Relaxed surfaces of GdPdAl (P-62m)

Miller indices refer to the conventional cell with roughly a = 7.1 Å, c = 4.2 Å. A slab's termination, or an adsorbate's site, needn't be the most stable one. Unless it was free, the lattice is the bulk crystal's, which may come from another functional.

A (0001) slab (6 Al, 6 Gd and 6 Pd atoms, net moment 44.1 μB), relaxed in RPBE with the first 9 atoms held:
18
Lattice="7.2158 0 0 -3.6079 6.2491 0 0 0 21.7219" pbc="T T F"
Al 1.799 0 6.521
Al -0.9 1.558 6.521
Pd 3.608 2.083 6.494
Pd 0 4.166 6.494
Al 2.708 4.691 6.521
Pd 0 0 8.561
Gd 4.207 0 8.561
Gd 1.505 2.606 8.561
Gd -2.103 3.643 8.561
Al 1.726 0 10.614
Al -0.863 1.495 10.614
Al 2.745 4.754 10.614
Pd 3.608 2.083 10.689
Pd 0 4.166 10.689
Pd 0 0 12.556
Gd 4.269 0 12.602
Gd 1.474 2.552 12.602
Gd -2.134 3.697 12.602

A (0001) slab (6 Al, 6 Gd and 6 Pd atoms, net moment 44 μB), relaxed in RPBE with the first 9 atoms held:
18
Lattice="7.2158 0 0 -3.6079 6.2491 0 0 0 21.7219" pbc="T T F"
Pd 0 0 6.596
Gd 4.245 0 6.624
Gd 1.485 2.573 6.624
Gd -2.122 3.676 6.624
Al 1.685 0 8.561
Al -0.843 1.46 8.561
Pd 3.608 2.083 8.561
Pd 0 4.166 8.561
Al 2.765 4.789 8.561
Pd 0 0 10.641
Gd 4.223 0 10.644
Gd 1.496 2.592 10.644
Gd -2.111 3.657 10.644
Al 1.806 0 12.684
Al -0.903 1.564 12.684
Pd 3.608 2.083 12.717
Pd 0 4.166 12.717
Al 2.705 4.685 12.684

A (0001) slab with N added as an adsorbate (6 Al, 6 Gd, 1 N and 6 Pd atoms, net moment 43.1 μB), relaxed in RPBE with the first 9 atoms held:
19
Lattice="7.2158 0 0 -3.6079 6.2491 0 0 0 21.7219" pbc="T T F"
Al 1.799 0 6.521
Al -0.9 1.558 6.521
Pd 3.608 2.083 6.494
Pd 0 4.166 6.494
Al 2.708 4.691 6.521
Pd 0 0 8.561
Gd 4.207 0 8.561
Gd 1.505 2.606 8.561
Gd -2.103 3.643 8.561
Al -0.875 1.521 10.624
Pd 0 4.166 10.635
Al 2.729 4.731 10.624
Al -1.853 6.247 10.624
Pd 3.607 2.083 10.706
Pd 0.001 0.001 12.501
Gd 1.41 2.615 12.802
Gd -2.05 3.72 12.802
Gd 0.64 6.163 12.802
N -0.001 4.166 13.385
